Relaxed structures from a DFT study of the etch step CH3Cl(g) → CH3 (on 1 N) + Cl (on 1 Si), with the surface's N-Si parted (CH3Cl breaking its C-Cl bond) on bare β-Si3N4(10-10)

They can include metastable forms, forms that only their symmetry keeps from distorting, and reference structures, such as a clean host or a free molecule. Many lattices were held, and may come from another functional. Learned potentials proposed many of the starting structures, and made any amorphous part.

A slab (1 C, 1 Cl, 15 H, 48 N and 36 Si atoms), relaxed in r2SCAN+rVV10 with the first 48 atoms held:
101
Lattice="11.5584 0 0 -1.5723 11.451 0 0 0 22.5" pbc="T T F"
H 10.957 0.417 6
H 8.768 2.325 6
H 6.58 4.234 6
H 4.391 6.142 6
H 2.203 8.051 6
H 0.014 9.96 6
H 4.838 0.961 7.159
H 2.649 2.869 7.159
H 0.461 4.778 7.159
H 9.831 6.686 7.159
H 7.642 8.595 7.159
H 5.454 10.504 7.159
Si 10.872 0.317 7.477
Si 8.683 2.225 7.477
Si 6.495 4.134 7.477
Si 4.306 6.042 7.477
Si 2.118 7.951 7.477
Si -0.071 9.859 7.477
N 5.232 0.477 7.955
N 9.247 0.663 7.975
N 3.044 2.386 7.955
N 7.058 2.571 7.975
N 0.855 4.294 7.955
N 4.87 4.48 7.975
N 10.225 6.203 7.955
N 2.681 6.388 7.975
N 8.037 8.111 7.955
N 0.493 8.297 7.975
N 5.848 10.02 7.955
N 9.863 10.205 7.975
N 0.355 1.511 8.179
N 9.725 3.42 8.179
N 7.536 5.328 8.179
N 5.348 7.237 8.179
N 3.159 9.145 8.179
N 0.971 11.054 8.179
Si 1.998 1.187 8.629
Si -0.191 3.095 8.629
Si 9.18 5.003 8.629
Si 6.991 6.912 8.629
Si 4.803 8.82 8.629
Si 2.614 10.729 8.629
Si 6.138 1.516 8.997
Si 3.95 3.425 8.997
Si 1.761 5.333 8.997
Si -0.427 7.242 8.997
Si 8.943 9.15 8.997
Si 6.754 11.059 8.997
N 7.276 0.605 9.908
N 5.064 2.517 9.911
N 2.896 4.421 9.905
N 0.689 6.337 9.91
N 10.081 8.239 9.907
N 7.87 10.151 9.907
N 2.797 10.91 10.337
N -0.041 3.239 10.359
N 7.14 7.057 10.359
N 1.972 1.138 10.461
N 9.151 4.948 10.468
N 4.778 8.769 10.462
Si 3.459 0.532 11.379
Si 1.197 2.528 11.395
Si 10.645 4.372 11.396
Si 8.376 6.349 11.396
Si 6.263 8.189 11.394
Si 3.978 10.159 11.384
Si 7.373 0.738 11.656
Si 5.201 2.628 11.659
Si 2.995 4.568 11.653
Si 0.829 6.471 11.663
Si 10.201 8.38 11.661
Si 8.018 10.265 11.655
Si 8.071 3.715 11.827
Si 3.688 7.549 11.809
Si -0.666 11.346 11.809
N 6.962 2.457 11.887
N 2.589 6.283 11.877
N 9.774 10.097 11.878
N 9.09 0.476 12.025
N 4.711 4.292 12.025
N 0.341 8.117 12.069
N 0.215 1.353 12.343
Si 10.157 1.681 12.284
N 9.611 3.238 12.348
Si 5.773 5.503 12.285
N 5.227 7.059 12.34
N 3.004 8.999 12.32
N 0.866 10.864 12.313
N 4.256 1.524 12.384
N 2.068 3.457 12.382
N 7.39 5.174 12.35
N -0.108 5.356 12.38
N 9.238 7.287 12.377
N 7.06 9.18 12.383
N 4.854 11.087 12.382
Si 1.376 9.293 12.592
H 3.851 0.108 14.38
H 3.591 10.344 14.58
Cl 1.43 9.375 14.892
C 2.661 10.737 14.988
H 2.715 10.974 16.046

A slab (1 C, 1 Cl, 15 H, 48 N and 36 Si atoms), relaxed in r2SCAN+rVV10 with the first 48 atoms held:
101
Lattice="11.5584 0 0 -1.5723 11.451 0 0 0 22.5" pbc="T T F"
H 10.957 0.417 6
H 8.768 2.325 6
H 6.58 4.234 6
H 4.391 6.142 6
H 2.203 8.051 6
H 0.014 9.96 6
H 4.838 0.961 7.159
H 2.649 2.869 7.159
H 0.461 4.778 7.159
H 9.831 6.686 7.159
H 7.642 8.595 7.159
H 5.454 10.504 7.159
Si 10.872 0.317 7.477
Si 8.683 2.225 7.477
Si 6.495 4.134 7.477
Si 4.306 6.042 7.477
Si 2.118 7.951 7.477
Si -0.071 9.859 7.477
N 5.232 0.477 7.955
N 9.247 0.663 7.975
N 3.044 2.386 7.955
N 7.058 2.571 7.975
N 0.855 4.294 7.955
N 4.87 4.48 7.975
N 10.225 6.203 7.955
N 2.681 6.388 7.975
N 8.037 8.111 7.955
N 0.493 8.297 7.975
N 5.848 10.02 7.955
N 9.863 10.205 7.975
N 0.355 1.511 8.179
N 9.725 3.42 8.179
N 7.536 5.328 8.179
N 5.348 7.237 8.179
N 3.159 9.145 8.179
N 0.971 11.054 8.179
Si 1.998 1.187 8.629
Si -0.191 3.095 8.629
Si 9.18 5.003 8.629
Si 6.991 6.912 8.629
Si 4.803 8.82 8.629
Si 2.614 10.729 8.629
Si 6.138 1.516 8.997
Si 3.95 3.425 8.997
Si 1.761 5.333 8.997
Si -0.427 7.242 8.997
Si 8.943 9.15 8.997
Si 6.754 11.059 8.997
N 7.252 0.582 9.925
N 5.076 2.528 9.907
N 2.898 4.432 9.922
N 0.687 6.326 9.921
N 10.07 8.23 9.906
N 7.882 10.163 9.916
N 2.795 10.893 10.34
N 1.997 1.14 10.45
N -0.047 3.22 10.358
N 7.105 7.043 10.367
N 4.906 8.922 10.381
N 9.125 4.925 10.474
Si 6.212 8.212 11.349
Si 3.942 10.055 11.303
Si 3.436 0.493 11.402
Si 1.188 2.476 11.379
Si 10.636 4.345 11.395
Si 8.357 6.353 11.401
Si 7.403 0.781 11.622
Si 5.192 2.615 11.652
Si 2.963 4.511 11.68
Si 0.771 6.47 11.689
Si 10.218 8.364 11.665
Si 8.002 10.229 11.669
Si 8.075 3.727 11.802
N 6.963 2.458 11.884
N 9.747 10.062 11.915
Si -0.681 11.287 11.889
N 4.693 4.273 12.036
N 2.507 6.193 12.025
N 0.352 8.126 12.034
N 9.066 0.454 12.058
Si 5.758 5.49 12.245
Si 3.565 7.43 12.182
N 0.194 1.316 12.333
Si 10.145 1.661 12.299
N 9.597 3.213 12.34
N 7.372 5.17 12.344
N 5.187 7.049 12.328
N 3.004 8.98 12.35
N 0.861 10.831 12.332
N 4.848 11.068 12.331
N 4.306 1.466 12.368
N 2.056 3.38 12.389
N -0.157 5.339 12.39
N 9.224 7.289 12.371
N 7.001 9.172 12.387
Si 1.336 9.26 12.811
C 4.801 10.965 13.799
H 4.94 9.932 14.121
H 7.196 0.09 14.236
H 3.858 11.37 14.178
Cl 1.267 9.072 14.842

A slab (1 C, 1 Cl, 15 H, 48 N and 36 Si atoms), relaxed in r2SCAN+rVV10 with the first 48 atoms held:
101
Lattice="11.5584 0 0 -1.5723 11.451 0 0 0 22.5" pbc="T T F"
H 10.957 0.417 6
H 8.768 2.325 6
H 6.58 4.234 6
H 4.391 6.142 6
H 2.203 8.051 6
H 0.014 9.96 6
H 4.838 0.961 7.159
H 2.649 2.869 7.159
H 0.461 4.778 7.159
H 9.831 6.686 7.159
H 7.642 8.595 7.159
H 5.454 10.504 7.159
Si 10.872 0.317 7.477
Si 8.683 2.225 7.477
Si 6.495 4.134 7.477
Si 4.306 6.042 7.477
Si 2.118 7.951 7.477
Si -0.071 9.859 7.477
N 5.232 0.477 7.955
N 9.247 0.663 7.975
N 3.044 2.386 7.955
N 7.058 2.571 7.975
N 0.855 4.294 7.955
N 4.87 4.48 7.975
N 10.225 6.203 7.955
N 2.681 6.388 7.975
N 8.037 8.111 7.955
N 0.493 8.297 7.975
N 5.848 10.02 7.955
N 9.863 10.205 7.975
N 0.355 1.511 8.179
N 9.725 3.42 8.179
N 7.536 5.328 8.179
N 5.348 7.237 8.179
N 3.159 9.145 8.179
N 0.971 11.054 8.179
Si 1.998 1.187 8.629
Si -0.191 3.095 8.629
Si 9.18 5.003 8.629
Si 6.991 6.912 8.629
Si 4.803 8.82 8.629
Si 2.614 10.729 8.629
Si 6.138 1.516 8.997
Si 3.95 3.425 8.997
Si 1.761 5.333 8.997
Si -0.427 7.242 8.997
Si 8.943 9.15 8.997
Si 6.754 11.059 8.997
N 7.277 0.607 9.906
N 5.067 2.52 9.908
N 2.896 4.421 9.904
N 0.688 6.336 9.908
N 10.081 8.238 9.906
N 7.87 10.151 9.906
N 2.798 10.913 10.337
N -0.04 3.241 10.36
N 7.14 7.059 10.359
N 1.972 1.137 10.462
N 9.15 4.948 10.47
N 4.779 8.769 10.463
Si 3.463 0.535 11.382
Si 1.199 2.531 11.396
Si 10.647 4.375 11.397
Si 8.378 6.353 11.398
Si 6.265 8.193 11.395
Si 3.98 10.162 11.383
Si 7.376 0.743 11.652
Si 5.205 2.634 11.654
Si 2.998 4.571 11.651
Si 0.832 6.475 11.66
Si 10.204 8.384 11.658
Si 8.021 10.269 11.652
Si 8.076 3.722 11.822
Si 3.691 7.554 11.806
Si -0.662 11.351 11.803
N 6.967 2.463 11.877
N 2.592 6.287 11.871
N 9.778 10.102 11.87
N 9.093 0.481 12.017
N 4.715 4.298 12.017
N 0.345 8.123 12.061
N 0.217 1.356 12.343
Si 10.159 1.686 12.28
N 9.614 3.242 12.349
Si 5.775 5.508 12.281
N 5.229 7.063 12.341
N 3.007 9.003 12.32
N 0.868 10.869 12.316
N 4.259 1.532 12.382
N 2.069 3.462 12.382
N 7.393 5.179 12.351
N -0.106 5.362 12.38
N 9.243 7.291 12.376
N 7.063 9.184 12.382
N 4.856 11.092 12.379
Si 1.378 9.297 12.59
H 3.506 10.478 14.436
H 3.697 0.175 14.528
Cl 1.432 9.366 14.891
C 2.614 10.771 14.992
H 2.79 10.894 16.057

A slab (1 C, 1 Cl, 15 H, 48 N and 36 Si atoms), relaxed in r2SCAN+rVV10 with the first 48 atoms held:
101
Lattice="11.5584 0 0 -1.5723 11.451 0 0 0 22.5" pbc="T T F"
H 10.957 0.417 6
H 8.768 2.325 6
H 6.58 4.234 6
H 4.391 6.142 6
H 2.203 8.051 6
H 0.014 9.96 6
H 4.838 0.961 7.159
H 2.649 2.869 7.159
H 0.461 4.778 7.159
H 9.831 6.686 7.159
H 7.642 8.595 7.159
H 5.454 10.504 7.159
Si 10.872 0.317 7.477
Si 8.683 2.225 7.477
Si 6.495 4.134 7.477
Si 4.306 6.042 7.477
Si 2.118 7.951 7.477
Si -0.071 9.859 7.477
N 5.232 0.477 7.955
N 9.247 0.663 7.975
N 3.044 2.386 7.955
N 7.058 2.571 7.975
N 0.855 4.294 7.955
N 4.87 4.48 7.975
N 10.225 6.203 7.955
N 2.681 6.388 7.975
N 8.037 8.111 7.955
N 0.493 8.297 7.975
N 5.848 10.02 7.955
N 9.863 10.205 7.975
N 0.355 1.511 8.179
N 9.725 3.42 8.179
N 7.536 5.328 8.179
N 5.348 7.237 8.179
N 3.159 9.145 8.179
N 0.971 11.054 8.179
Si 1.998 1.187 8.629
Si -0.191 3.095 8.629
Si 9.18 5.003 8.629
Si 6.991 6.912 8.629
Si 4.803 8.82 8.629
Si 2.614 10.729 8.629
Si 6.138 1.516 8.997
Si 3.95 3.425 8.997
Si 1.761 5.333 8.997
Si -0.427 7.242 8.997
Si 8.943 9.15 8.997
Si 6.754 11.059 8.997
N 7.277 0.606 9.907
N 5.066 2.52 9.909
N 2.896 4.421 9.904
N 0.688 6.335 9.908
N 10.08 8.238 9.906
N 7.87 10.15 9.906
N 2.798 10.913 10.338
N -0.04 3.241 10.36
N 7.141 7.058 10.359
N 1.973 1.137 10.463
N 9.152 4.949 10.469
N 4.781 8.772 10.462
Si 3.463 0.536 11.384
Si 1.199 2.531 11.395
Si 10.648 4.376 11.397
Si 8.379 6.353 11.397
Si 6.266 8.194 11.394
Si 3.981 10.163 11.382
Si 7.376 0.743 11.653
Si 5.205 2.634 11.655
Si 2.999 4.572 11.65
Si 0.832 6.475 11.66
Si 10.205 8.384 11.657
Si 8.022 10.269 11.652
Si 8.076 3.721 11.823
Si 3.691 7.553 11.809
Si -0.661 11.351 11.806
N 6.967 2.463 11.878
N 2.593 6.287 11.872
N 9.779 10.102 11.87
N 9.093 0.48 12.018
N 4.715 4.298 12.017
N 0.346 8.123 12.059
N 0.217 1.356 12.342
Si 10.16 1.686 12.28
N 9.614 3.243 12.349
Si 5.776 5.509 12.279
N 5.23 7.064 12.34
N 3.008 9.004 12.32
N 0.869 10.869 12.32
N 4.259 1.533 12.384
N 2.068 3.464 12.38
N 7.393 5.179 12.351
N -0.105 5.362 12.38
N 9.245 7.29 12.377
N 7.067 9.183 12.383
N 4.856 11.091 12.381
Si 1.379 9.296 12.589
H 3.496 10.459 14.443
H 3.69 0.156 14.57
Cl 1.425 9.342 14.888
C 2.609 10.741 15.011
H 2.794 10.84 16.076
